Relaxed structures from a DFT study of a regular Zr-O bond near the interface of amorphous ZrO2 on amorphous SiO2

They can include metastable forms and reference structures, such as a clean host or a free molecule. Learned potentials proposed many of the starting structures, and made any amorphous part.

A reaction's end (H2O150Si35Zr40), relaxed in r2SCAN:
227
Lattice="11 0 0 0 11 0 0 0 24.5741" pbc="T T T"
O 7.063 3.711 0.072
Zr 8.075 7.37 0.102
Si 8.025 2.393 0.186
Zr 3.312 10.783 0.221
O 1.247 3.292 0.54
O 0.786 8.718 0.501
O 7.061 1.272 0.918
Zr 4.356 7.599 0.898
O 9.337 2.821 1.076
Zr 10.643 4.658 1.163
O 6.274 8.007 1.222
O 1.623 0.305 1.261
Zr 10.809 10.376 1.31
O 9.062 8.744 1.385
O 8.745 5.872 1.485
Zr 7.281 10.1 1.478
O 3.997 0.889 1.874
O 3.388 9.257 1.927
O 9.056 0.16 2.014
Zr 2.264 2.154 2.089
O 0.658 5.934 2.307
O 4.196 3.372 2.506
O 3.474 6.699 2.491
Zr 5.696 1.966 2.719
O 5.86 10.799 2.944
O 0.234 1.558 2.967
O 7.413 3.036 2.991
O 0.232 9.159 2.987
Zr 9.29 1.927 3.139
O 9.844 4.168 3.241
Zr 7.894 5.02 3.189
Zr 1.702 7.696 3.246
O 7.551 9.117 3.301
O 1.657 3.584 3.436
Zr 9.37 8.287 3.421
Zr 3.748 10.474 3.536
Zr 3.965 5.051 3.703
O 5.964 5.483 3.669
O 2.597 1.056 3.962
O 8.21 0.612 4.398
Zr 0.39 5.058 4.383
O 8.37 6.654 4.358
O 10.953 7.166 4.476
O 2.22 6.028 4.648
O 2.75 8.807 4.558
O 5.398 1.709 4.663
Zr 6.732 10.093 4.887
Zr 1.161 2.037 5.036
O 10.016 2.368 5.232
O 9.252 9.111 5.338
O 4.731 10.192 5.262
O 3.88 3.868 5.38
O 7.639 4.407 5.499
O 6.193 8.163 5.512
O 0.309 0.184 5.645
O 4.496 6.284 5.659
Zr 6.554 6.195 5.764
O 1.27 3.916 5.88
Zr 9.239 0.377 6.126
O 10.189 5.346 6.103
Zr 4.175 8.382 6.223
Zr 9.849 7.357 6.311
Zr 4.484 2.179 6.402
Zr 9.08 3.651 6.647
O 2.434 1.611 6.692
Zr 2.792 5.172 6.673
O 7.336 10.654 6.761
O 8.07 6.784 7.142
O 8.423 1.842 7.25
O 0.516 8.089 7.208
Zr 0.944 10.137 7.191
O 2.864 9.704 7.407
O 4.912 0.545 7.623
O 3.217 7.022 7.583
O 5.953 2.871 7.673
O 9.913 10.338 7.808
O 3.449 3.675 8.013
O 5.14 8.745 7.988
O 0.064 3.024 8.131
O 1.276 5.52 8.102
O 5.853 5.749 8.174
Zr 6.808 0.965 8.322
Zr 1.874 2.241 8.633
O 8.833 4.232 8.597
O 1.042 0.384 8.77
Zr 1.685 7.419 8.903
Zr 7.822 6.04 9.065
Zr 4.03 10.359 9.073
Zr 5.139 3.988 9.349
Zr 10.867 4.632 9.348
O 9.835 6.52 9.339
Zr 4.915 7.361 9.427
O 3.422 1.318 9.645
O 8.469 1.089 9.748
O 6.093 10.447 9.717
O 3.203 8.512 9.769
O 0.445 8.919 9.767
Zr 10.184 10.752 9.808
O 6.954 7.608 9.914
O 3.794 5.781 10.038
O 6.019 2.203 10.167
O 6.9 4.629 10.31
O 1.43 3.542 10.42
O 1.092 6.246 10.605
Zr 8.023 2.897 10.682
O 9.09 9.271 10.796
O 9.87 3.752 11.028
Zr 10.431 7.638 11.056
Zr 7.073 9.362 11.125
O 10.927 0.955 11.152
O 4.045 3.652 11.169
O 5.128 8.312 11.437
O 3.903 10.58 11.431
Zr 4.243 1.671 11.567
Zr 2.629 5.072 11.604
O 8.938 6.614 12.024
Zr 0.269 2.633 12.053
O 7.347 10.885 12.322
Si 4.198 9.289 12.356
O 2.403 1.902 12.51
O 7.967 2.401 12.571
O 0.41 7.745 12.745
O 5.511 1.614 13.071
Si 7.068 1.199 13.208
O 1.044 4.349 13.179
O 3.515 5.914 13.182
O 7.28 8.198 13.156
O 2.938 8.681 13.167
H 9.684 10.254 13.39
Si 8.391 7.017 13.467
O 5.225 9.73 13.571
H 10.168 10.695 13.742
O 0.334 1.867 13.924
Si 1.878 1.428 13.997
O 2.031 10.859 14.167
O 7.703 5.822 14.305
Si 0.086 7.559 14.306
Si 6.185 8.669 14.315
O 9.477 7.727 14.448
O 9.671 4.164 14.457
Si 2.324 9.338 14.529
Si 0.269 4.56 14.631
Si 4.347 6.043 14.555
O 5.385 7.308 14.603
O 7.486 0.922 14.745
O 5.085 4.608 14.78
O 0.475 6.131 14.92
O 2.801 2.182 15.068
O 0.967 8.666 15.074
Si 8.41 4.758 15.313
O 7.062 9.39 15.469
O 3.402 9.27 15.731
O 7.241 3.79 15.919
O 3.499 6.287 15.936
Si 7.679 10.855 15.921
O 0.706 3.842 16.011
Si 5.624 3.899 16.141
O 4.964 2.444 16.441
O 9.221 10.895 16.442
Si 3.413 1.996 16.55
O 9.104 5.489 16.575
O 3.121 0.5 17.053
O 0.328 1.406 17.055
O 6.839 0.293 17.225
Si 3.38 9.929 17.205
Si 0.916 2.921 17.314
O 5.098 4.811 17.397
Si 4.242 6.204 17.383
Si 10.019 0.638 17.649
O 2.521 2.905 17.557
O 5.372 7.34 17.622
O 4.791 9.823 17.906
Si 8.958 5.721 18.157
O 2.38 9.089 18.155
O 9.165 1.791 18.439
Si 6.188 10.386 18.372
O 3.143 6.5 18.538
O 7.667 6.568 18.473
O 0.188 3.446 18.67
O 10.243 6.53 18.686
O 7.051 9.058 18.724
Si 6.475 7.544 18.788
O 10.368 10.546 18.795
O 8.74 4.325 18.93
Si 2.621 7.891 19.23
Si 9.709 3.092 19.255
O 5.988 0.275 19.685
O 1.236 7.6 19.94
Si 10.697 7.215 20.069
O 5.915 7.161 20.262
Si 9.887 10.183 20.303
O 3.651 8.398 20.392
O 9.88 8.573 20.427
O 8.411 10.74 20.65
Si 7.015 0.509 20.891
O 9.684 2.873 20.873
O 7.218 2.094 21.007
O 10.504 6.146 21.281
Si 4.729 7.573 21.283
O 10.908 10.9 21.343
Si 8.371 2.863 21.831
O 3.956 6.283 21.882
O 7.817 4.334 22.197
O 6.301 10.98 22.234
O 5.404 8.499 22.453
Si 0.428 0.344 22.799
O 1.001 1.879 22.78
Si 10.696 6.586 22.831
O 1.069 7.506 22.78
O 2.602 4.118 22.94
O 5.211 4.224 22.868
Si 3.884 5.146 23.052
O 1.719 10.289 23.119
O 8.566 2.068 23.247
Si 6.134 9.734 23.216
Si 6.698 4.633 23.343
O 9.456 7.478 23.299
Si 1.991 2.81 23.69
O 6.776 6.171 23.749
Si 1.604 8.689 23.71
O 10.797 5.362 23.896
O 10.429 0.053 24.006
O 3.191 8.638 24.047
O 7.523 9.36 23.961
O 3.133 1.804 24.259
O 3.917 5.922 24.465
O 5.282 10.234 24.525

A reaction's end (H2O150Si35Zr40), relaxed in r2SCAN:
227
Lattice="11 0 0 0 11 0 0 0 24.5741" pbc="T T T"
O 7.106 3.699 0.092
Zr 8.086 7.353 0.129
Si 8.068 2.376 0.191
Zr 3.345 10.772 0.191
O 1.296 3.261 0.544
O 0.858 8.709 0.576
O 7.087 1.253 0.887
Zr 4.378 7.59 0.868
O 9.375 2.786 1.096
O 1.653 0.313 1.238
Zr 10.666 4.604 1.162
O 6.294 8.005 1.221
O 9.083 8.727 1.396
Zr 10.838 10.399 1.369
O 8.772 5.836 1.483
Zr 7.297 10.093 1.469
O 4.012 0.893 1.863
O 3.471 9.277 1.856
O 9.049 0.143 2.045
Zr 2.266 2.126 2.124
O 0.661 5.893 2.314
O 3.473 6.683 2.449
O 4.175 3.371 2.504
Zr 5.699 1.966 2.697
O 5.905 10.824 2.937
O 0.223 1.418 2.998
O 7.434 2.995 2.993
O 0.229 9.155 3.019
Zr 9.294 1.884 3.198
Zr 7.925 4.981 3.178
Zr 1.666 7.654 3.198
O 9.853 4.125 3.256
O 7.551 9.103 3.295
O 1.578 3.512 3.444
Zr 9.361 8.269 3.429
Zr 3.787 10.451 3.503
O 5.991 5.446 3.649
Zr 3.992 5.069 3.677
O 2.607 1.014 3.984
O 8.368 6.624 4.335
Zr 0.382 5.017 4.405
O 2.854 8.724 4.411
O 8.258 0.578 4.471
O 10.954 7.15 4.484
O 5.398 1.734 4.642
O 2.216 6.003 4.629
Zr 6.775 10.074 4.902
Zr 1.158 1.949 5.084
O 4.778 10.156 5.213
O 10.043 2.34 5.268
O 3.84 3.862 5.34
O 9.223 9.096 5.342
O 7.692 4.387 5.525
O 6.222 8.126 5.481
O 4.522 6.229 5.623
Zr 6.599 6.17 5.739
O 0.354 0.156 5.876
O 1.279 3.88 5.89
O 10.205 5.36 6.138
Zr 4.168 8.322 6.101
Zr 9.282 0.307 6.218
Zr 9.89 7.386 6.341
Zr 4.495 2.232 6.367
Zr 2.777 5.168 6.642
O 2.454 1.625 6.747
Zr 9.136 3.632 6.712
O 7.315 10.651 6.809
O 8.085 6.797 7.143
O 2.862 9.668 7.071
O 8.46 1.815 7.311
O 0.546 8.059 7.268
O 4.93 0.583 7.529
Zr 0.945 10.137 7.536
O 3.214 7.003 7.55
O 5.97 2.9 7.652
O 5.125 8.739 7.911
O 9.795 10.158 7.874
O 3.476 3.713 7.996
O 10.997 3.209 8.071
O 1.31 5.48 8.172
O 5.848 5.772 8.162
Zr 6.773 1 8.31
Zr 1.809 2.322 8.599
O 0.52 0.786 8.749
O 8.758 4.254 8.667
Zr 3.92 10.316 8.757
Zr 1.687 7.357 8.916
H 2.097 10.436 9.033
Zr 7.805 6.1 9.057
Zr 5.115 4.056 9.317
Zr 10.811 4.667 9.403
O 9.821 6.555 9.352
Zr 4.881 7.38 9.371
O 3.31 1.274 9.623
O 3.196 8.497 9.699
O 0.431 8.974 9.741
O 8.367 1.146 9.811
O 5.905 10.526 9.847
O 6.886 7.643 9.927
Zr 9.977 10.841 9.851
O 3.759 5.793 10.034
O 5.957 2.271 10.132
O 6.842 4.713 10.35
O 1.393 3.521 10.417
Zr 7.951 3.002 10.707
O 1.059 6.273 10.679
O 8.967 9.244 10.746
O 9.858 3.669 11.048
Zr 10.408 7.741 11.044
Zr 6.961 9.387 11.145
O 4.016 3.649 11.167
O 10.87 0.758 11.349
Zr 4.239 1.692 11.426
O 5.019 8.308 11.461
Zr 2.582 5.059 11.611
H 2.543 10.511 11.624
O 3.512 10.472 11.649
Zr 0.269 2.526 12.04
O 8.995 6.615 12.059
O 7.457 10.853 12.367
O 2.399 1.832 12.483
Si 4.112 9.149 12.482
O 7.837 2.448 12.576
O 0.323 8.033 12.759
O 5.453 1.454 12.955
O 1.03 4.304 13.123
O 7.241 8.169 13.137
Si 7.032 1.17 13.184
O 3.5 5.883 13.177
O 2.916 8.536 13.359
Si 8.387 7.026 13.473
O 5.209 9.718 13.554
O 0.36 1.859 13.944
Si 1.893 1.387 13.991
O 2.005 10.799 14.137
O 7.704 5.834 14.322
Si 0.026 7.645 14.294
Si 6.182 8.657 14.315
O 9.646 4.146 14.426
O 9.42 7.784 14.479
Si 0.241 4.569 14.554
Si 4.322 6.036 14.554
O 5.353 7.314 14.6
O 7.406 0.953 14.744
O 0.43 6.159 14.736
Si 2.275 9.315 14.655
O 5.074 4.613 14.793
O 2.834 2.112 15.062
O 0.913 8.654 15.193
Si 8.412 4.754 15.313
O 7.046 9.404 15.454
O 3.365 9.321 15.839
O 7.232 3.813 15.941
O 0.714 3.906 15.949
O 3.468 6.298 15.927
Si 7.629 10.885 15.916
Si 5.615 3.926 16.165
O 9.167 10.942 16.446
O 4.944 2.479 16.479
Si 3.396 2.019 16.573
O 9.155 5.456 16.566
O 0.28 1.468 17.017
O 6.756 0.302 17.201
O 3.095 0.551 17.151
Si 0.876 2.984 17.262
Si 3.338 9.979 17.316
O 5.09 4.86 17.404
Si 4.22 6.244 17.373
O 2.479 2.966 17.517
Si 9.988 0.689 17.64
O 5.339 7.396 17.586
O 4.737 9.852 18.032
Si 8.949 5.746 18.136
O 2.327 9.131 18.243
O 7.651 6.619 18.341
O 9.131 1.839 18.429
Si 6.164 10.42 18.398
O 3.125 6.536 18.528
O 0.136 3.52 18.608
O 10.222 6.554 18.695
Si 6.463 7.574 18.741
O 7.039 9.092 18.714
O 10.372 10.608 18.788
O 8.692 4.375 18.945
Si 9.679 3.144 19.238
Si 2.606 7.899 19.274
O 6.016 0.34 19.691
O 1.235 7.565 19.985
Si 10.684 7.221 20.085
O 5.924 7.155 20.212
Si 9.904 10.211 20.296
O 3.654 8.381 20.425
O 9.89 8.6 20.407
O 8.429 10.769 20.634
Si 7.042 0.539 20.902
O 9.699 2.916 20.854
O 7.242 2.121 21.041
O 10.48 6.152 21.292
Si 4.761 7.549 21.274
O 10.914 10.902 21.359
Si 8.408 2.891 21.845
O 4.011 6.242 21.862
O 7.846 4.355 22.225
O 6.333 10.97 22.226
O 5.458 8.474 22.431
Si 0.425 0.321 22.829
O 0.993 1.857 22.806
O 1.06 7.484 22.826
O 2.623 4.091 22.923
O 5.238 4.191 22.893
Si 10.694 6.56 22.851
Si 3.907 5.116 23.045
O 1.712 10.261 23.137
O 8.629 2.087 23.25
Si 6.173 9.716 23.201
O 9.458 7.452 23.32
Si 6.718 4.623 23.372
Si 2.025 2.778 23.682
Si 1.617 8.666 23.745
O 6.766 6.159 23.788
O 10.8 5.318 23.895
O 10.432 0.013 24.041
O 3.219 8.615 24.006
O 7.555 9.342 23.955
O 3.183 1.763 24.186
O 3.918 5.906 24.447
O 5.311 10.22 24.498

A reaction's end (H2O150Si35Zr40), relaxed in HSE06:
227
Lattice="11 0 0 0 11 0 0 0 24.5741" pbc="T T T"
O 7.055 3.699 0.083
Zr 8.062 7.377 0.126
Si 8.022 2.391 0.2
Zr 3.319 10.781 0.252
O 0.772 8.738 0.501
O 1.229 3.29 0.565
O 7.066 1.27 0.938
Zr 4.349 7.604 0.919
O 9.327 2.827 1.093
Zr 10.633 4.663 1.17
O 6.257 8.024 1.226
O 1.63 0.288 1.293
Zr 10.817 10.375 1.324
O 9.042 8.744 1.404
O 8.745 5.872 1.509
Zr 7.286 10.107 1.495
O 3.995 0.899 1.902
O 3.433 9.282 1.926
O 9.06 0.156 2.013
Zr 2.25 2.135 2.104
O 0.668 5.897 2.32
O 4.197 3.384 2.548
O 3.468 6.706 2.507
Zr 5.685 1.973 2.744
O 0.216 1.525 2.975
O 7.407 3.032 3.007
O 0.227 9.125 2.981
O 5.868 10.814 2.956
Zr 9.29 1.914 3.139
O 9.842 4.159 3.246
Zr 7.909 5.002 3.204
Zr 1.69 7.67 3.281
O 7.559 9.139 3.316
Zr 9.364 8.29 3.431
O 1.621 3.534 3.454
Zr 3.749 10.479 3.542
Zr 3.998 5.071 3.722
O 5.984 5.5 3.672
O 2.574 1.037 3.966
O 8.227 0.606 4.405
Zr 0.405 5.027 4.375
O 8.363 6.662 4.354
O 10.953 7.138 4.463
O 2.759 8.794 4.541
O 5.372 1.708 4.673
O 2.226 6.009 4.651
Zr 6.729 10.105 4.889
Zr 1.157 2.023 5.045
O 10.021 2.364 5.235
O 4.732 10.173 5.248
O 9.282 9.087 5.341
O 3.897 3.888 5.39
O 7.646 4.424 5.486
O 6.2 8.18 5.52
O 0.31 0.189 5.686
Zr 6.575 6.226 5.733
O 4.518 6.295 5.654
O 1.284 3.909 5.877
Zr 9.238 0.389 6.136
O 10.195 5.327 6.072
Zr 4.175 8.38 6.22
Zr 9.857 7.331 6.29
Zr 4.482 2.198 6.414
Zr 9.075 3.658 6.627
O 2.449 1.635 6.69
Zr 2.789 5.165 6.671
O 7.344 10.67 6.746
O 8.085 6.763 7.133
O 8.418 1.854 7.239
O 0.496 8.075 7.205
Zr 0.919 10.117 7.215
O 2.848 9.702 7.4
O 4.92 0.551 7.614
O 3.199 7.018 7.553
O 5.95 2.87 7.674
O 9.901 10.351 7.812
O 3.46 3.679 8.015
O 5.126 8.733 7.979
O 0.09 3.027 8.143
O 1.278 5.522 8.1
O 5.855 5.751 8.205
Zr 6.806 0.97 8.313
Zr 1.882 2.234 8.621
O 8.864 4.254 8.554
O 1.026 0.392 8.757
Zr 1.693 7.416 8.889
Zr 4.043 10.346 9.05
Zr 7.827 6.026 9.053
Zr 5.156 3.989 9.343
Zr 10.876 4.627 9.344
O 9.829 6.498 9.368
Zr 4.928 7.359 9.425
O 3.413 1.291 9.631
O 8.464 1.083 9.732
O 3.215 8.502 9.745
O 0.446 8.911 9.737
O 6.104 10.436 9.687
Zr 10.183 10.756 9.802
O 6.958 7.594 9.904
O 3.817 5.785 10.045
O 6.021 2.198 10.149
O 6.933 4.599 10.284
O 1.44 3.549 10.417
O 1.109 6.253 10.59
Zr 8.027 2.869 10.686
O 9.098 9.268 10.773
O 9.875 3.711 10.999
Zr 10.438 7.641 11.041
O 10.918 0.956 11.138
O 4.045 3.64 11.136
Zr 7.083 9.355 11.093
O 5.143 8.326 11.418
O 3.918 10.578 11.411
Zr 4.241 1.664 11.539
Zr 2.643 5.07 11.576
Zr 0.294 2.626 12.03
O 8.964 6.625 12.028
Si 4.214 9.296 12.344
O 7.337 10.866 12.292
O 2.416 1.898 12.499
O 7.948 2.378 12.557
O 0.411 7.764 12.725
O 5.501 1.59 13.037
O 7.289 8.197 13.135
Si 7.053 1.171 13.187
O 1.023 4.339 13.162
O 3.514 5.892 13.164
O 2.959 8.688 13.162
H 9.701 10.26 13.416
Si 8.408 7.03 13.463
O 5.235 9.726 13.563
H 10.169 10.744 13.731
O 0.343 1.863 13.892
Si 1.881 1.423 13.982
O 2.026 10.854 14.147
O 7.72 5.842 14.307
Si 0.095 7.565 14.283
Si 6.193 8.658 14.293
O 9.49 7.749 14.436
O 9.658 4.165 14.472
Si 4.347 6.039 14.534
Si 2.336 9.343 14.522
Si 0.257 4.558 14.614
O 5.386 7.301 14.567
O 7.476 0.892 14.72
O 5.081 4.609 14.771
O 0.465 6.13 14.886
O 2.793 2.164 15.068
O 0.987 8.653 15.059
Si 8.405 4.774 15.321
O 7.07 9.369 15.451
O 3.396 9.297 15.74
O 7.23 3.81 15.918
O 3.508 6.3 15.915
Si 7.666 10.838 15.908
O 0.702 3.849 15.996
Si 5.613 3.908 16.136
O 4.945 2.46 16.44
O 9.195 10.898 16.46
Si 3.399 2 16.552
O 9.088 5.503 16.588
O 0.299 1.421 17.042
O 3.117 0.511 17.075
O 6.794 0.272 17.188
Si 3.364 9.939 17.22
Si 0.896 2.929 17.301
O 5.086 4.822 17.385
Si 4.24 6.215 17.366
O 2.498 2.908 17.549
O 5.372 7.342 17.615
Si 10.004 0.649 17.653
O 4.761 9.822 17.946
Si 8.944 5.728 18.17
O 2.363 9.091 18.16
O 9.152 1.798 18.444
Si 6.173 10.386 18.364
O 3.139 6.512 18.514
O 7.655 6.572 18.491
O 0.17 3.451 18.659
O 10.222 6.534 18.711
O 7.036 9.062 18.719
Si 6.462 7.549 18.79
O 10.383 10.575 18.804
O 8.728 4.328 18.931
Si 2.614 7.888 19.226
Si 9.696 3.097 19.255
O 6.014 0.296 19.665
O 1.237 7.573 19.935
Si 10.695 7.22 20.084
O 5.901 7.174 20.262
Si 9.909 10.201 20.31
O 3.633 8.385 20.398
O 9.908 8.595 20.432
O 8.431 10.751 20.645
Si 7.03 0.504 20.883
O 9.672 2.881 20.873
O 7.218 2.086 21.032
O 10.494 6.17 21.307
Si 4.717 7.571 21.288
O 10.921 10.911 21.363
Si 8.369 2.861 21.845
O 3.956 6.276 21.89
O 7.812 4.328 22.212
O 6.314 10.944 22.206
O 5.39 8.49 22.464
Si 0.449 0.354 22.815
O 1.024 1.885 22.794
O 1.056 7.531 22.794
O 5.213 4.232 22.885
Si 10.689 6.606 22.856
O 2.613 4.12 22.981
Si 3.89 5.153 23.07
O 1.739 10.301 23.136
Si 6.127 9.727 23.215
O 8.57 2.076 23.264
O 9.443 7.479 23.334
Si 6.701 4.629 23.361
Si 1.992 2.816 23.725
Si 1.603 8.705 23.723
O 6.795 6.159 23.78
O 10.802 5.385 23.922
O 10.46 0.066 24.029
O 7.503 9.354 23.983
O 3.182 8.643 24.083
O 3.115 1.811 24.325
O 3.932 5.942 24.473
O 5.269 10.267 24.498

A reaction's end (H2O150Si35Zr40), relaxed in HSE06:
227
Lattice="11 0 0 0 11 0 0 0 24.5741" pbc="T T T"
O 7.095 3.683 0.098
Zr 8.07 7.357 0.149
Si 8.063 2.372 0.203
Zr 3.352 10.771 0.225
O 1.268 3.263 0.57
O 0.843 8.728 0.574
O 7.095 1.248 0.909
Zr 4.367 7.591 0.893
O 9.363 2.794 1.11
Zr 10.648 4.614 1.17
O 6.274 8.018 1.218
O 1.663 0.291 1.283
O 9.06 8.722 1.413
Zr 10.848 10.393 1.383
O 8.764 5.835 1.51
Zr 7.303 10.101 1.485
O 4.014 0.901 1.895
O 3.519 9.302 1.859
O 9.058 0.136 2.041
Zr 2.261 2.113 2.132
O 0.666 5.862 2.329
O 4.176 3.379 2.543
O 3.465 6.686 2.469
Zr 5.69 1.97 2.73
O 0.208 1.397 3.006
O 7.429 2.989 3.012
O 0.22 9.116 3.013
O 5.913 10.837 2.953
Zr 9.295 1.87 3.193
Zr 7.935 4.962 3.199
Zr 1.652 7.625 3.238
O 9.85 4.117 3.261
O 7.556 9.117 3.306
Zr 9.352 8.267 3.437
O 1.557 3.471 3.461
Zr 3.785 10.457 3.511
Zr 4.014 5.08 3.696
O 6.005 5.451 3.658
O 2.589 1.002 3.987
O 8.36 6.629 4.336
Zr 0.394 4.987 4.397
O 2.852 8.72 4.399
O 8.271 0.567 4.469
O 10.949 7.122 4.475
O 2.216 5.988 4.636
O 5.37 1.735 4.658
Zr 6.772 10.075 4.902
Zr 1.155 1.941 5.087
O 4.78 10.134 5.198
O 10.044 2.334 5.266
O 9.245 9.071 5.346
O 3.853 3.881 5.354
O 7.7 4.4 5.52
O 6.225 8.133 5.486
O 4.535 6.24 5.616
Zr 6.612 6.192 5.717
O 0.349 0.168 5.898
O 1.288 3.873 5.885
O 10.211 5.34 6.113
Zr 4.165 8.318 6.092
Zr 9.278 0.32 6.218
Zr 9.893 7.356 6.32
Zr 4.483 2.248 6.383
Zr 2.772 5.161 6.643
Zr 9.137 3.634 6.695
O 2.457 1.64 6.75
O 7.323 10.662 6.791
O 8.096 6.777 7.136
O 2.85 9.655 7.061
O 8.446 1.827 7.289
O 0.519 8.062 7.264
O 4.931 0.584 7.511
O 3.199 6.996 7.527
Zr 0.933 10.132 7.539
O 5.954 2.895 7.663
O 5.107 8.724 7.893
O 9.801 10.204 7.878
O 3.474 3.717 8.002
O 0.02 3.202 8.08
O 1.3 5.494 8.158
O 5.844 5.771 8.184
Zr 6.768 0.996 8.295
Zr 1.815 2.31 8.603
O 8.783 4.265 8.632
Zr 3.924 10.306 8.722
O 0.55 0.771 8.769
Zr 1.689 7.364 8.894
Zr 7.804 6.081 9.045
H 2.108 10.425 9.016
Zr 5.124 4.053 9.315
Zr 10.819 4.664 9.391
O 9.809 6.536 9.372
Zr 4.884 7.379 9.363
O 3.32 1.26 9.621
O 3.204 8.492 9.675
O 0.433 8.963 9.72
O 8.365 1.143 9.784
O 5.938 10.505 9.78
Zr 9.983 10.854 9.847
O 6.879 7.622 9.914
O 3.78 5.8 10.041
O 5.954 2.265 10.13
O 6.867 4.681 10.321
O 1.396 3.532 10.413
O 1.073 6.279 10.65
Zr 7.958 2.975 10.698
O 8.983 9.252 10.726
O 9.857 3.654 11.021
Zr 10.41 7.737 11.023
O 4.007 3.651 11.144
Zr 6.974 9.382 11.093
O 10.84 0.791 11.341
Zr 4.235 1.706 11.419
O 5.034 8.353 11.451
Zr 2.589 5.072 11.589
H 2.569 10.535 11.656
O 3.535 10.494 11.666
Zr 0.278 2.543 12.028
O 8.998 6.631 12.041
O 7.404 10.841 12.324
O 2.398 1.841 12.477
Si 4.133 9.172 12.493
O 7.836 2.421 12.551
O 0.33 8.004 12.732
O 5.447 1.466 12.94
O 1.013 4.313 13.112
O 7.244 8.175 13.112
Si 7.018 1.154 13.162
O 3.497 5.877 13.163
O 2.928 8.555 13.355
Si 8.39 7.037 13.452
O 5.209 9.721 13.587
O 0.358 1.877 13.923
Si 1.883 1.39 13.98
O 1.976 10.801 14.106
O 7.712 5.847 14.304
Si 0.027 7.639 14.268
Si 6.197 8.65 14.302
O 9.637 4.157 14.442
O 9.426 7.794 14.45
Si 4.323 6.04 14.536
Si 0.233 4.572 14.55
O 5.363 7.307 14.572
Si 2.264 9.328 14.642
O 7.42 0.917 14.711
O 0.421 6.16 14.733
O 5.064 4.615 14.781
O 2.822 2.083 15.068
O 0.906 8.654 15.162
Si 8.402 4.776 15.313
O 7.075 9.379 15.437
O 3.326 9.357 15.847
O 7.22 3.831 15.928
O 0.705 3.911 15.946
O 3.484 6.316 15.913
Si 7.636 10.866 15.898
Si 5.605 3.933 16.153
O 4.932 2.49 16.468
O 9.162 10.941 16.457
Si 3.388 2.022 16.577
O 9.12 5.49 16.572
O 0.271 1.476 17.008
O 6.735 0.278 17.161
O 3.103 0.567 17.19
Si 0.867 2.988 17.257
Si 3.324 9.992 17.331
O 5.081 4.862 17.39
Si 4.23 6.253 17.36
O 2.469 2.975 17.508
Si 9.99 0.693 17.641
O 5.362 7.385 17.583
O 4.729 9.841 18.031
Si 8.944 5.749 18.149
O 2.322 9.142 18.264
O 9.132 1.836 18.431
O 7.657 6.619 18.403
Si 6.159 10.414 18.376
O 3.138 6.555 18.511
O 0.134 3.512 18.609
O 10.22 6.543 18.714
O 7.032 9.093 18.709
Si 6.462 7.577 18.755
O 10.399 10.627 18.793
O 8.694 4.365 18.932
Si 9.677 3.139 19.239
Si 2.609 7.899 19.277
O 6.041 0.353 19.657
O 1.245 7.531 19.98
Si 10.691 7.22 20.095
O 5.91 7.174 20.222
Si 9.93 10.223 20.297
O 3.641 8.374 20.441
O 9.925 8.615 20.403
O 8.451 10.771 20.618
Si 7.056 0.522 20.881
O 9.685 2.916 20.855
O 7.242 2.1 21.059
O 10.473 6.174 21.317
Si 4.75 7.546 21.289
O 10.925 10.908 21.379
Si 8.402 2.879 21.854
O 4.007 6.234 21.871
O 7.834 4.339 22.231
O 6.344 10.919 22.183
O 5.441 8.457 22.457
Si 0.447 0.33 22.844
O 1.017 1.864 22.817
O 1.045 7.514 22.838
O 5.236 4.195 22.907
Si 10.684 6.584 22.874
O 2.629 4.093 22.966
Si 3.91 5.121 23.063
Si 6.165 9.709 23.201
O 1.735 10.275 23.153
O 8.629 2.087 23.264
O 9.441 7.458 23.349
Si 6.718 4.613 23.384
Si 2.018 2.788 23.721
O 6.789 6.141 23.81
Si 1.616 8.685 23.758
O 10.8 5.349 23.923
O 3.209 8.619 24.046
O 7.535 9.339 23.979
O 10.467 0.027 24.063
O 3.157 1.781 24.273
O 3.933 5.922 24.456
O 5.298 10.264 24.467
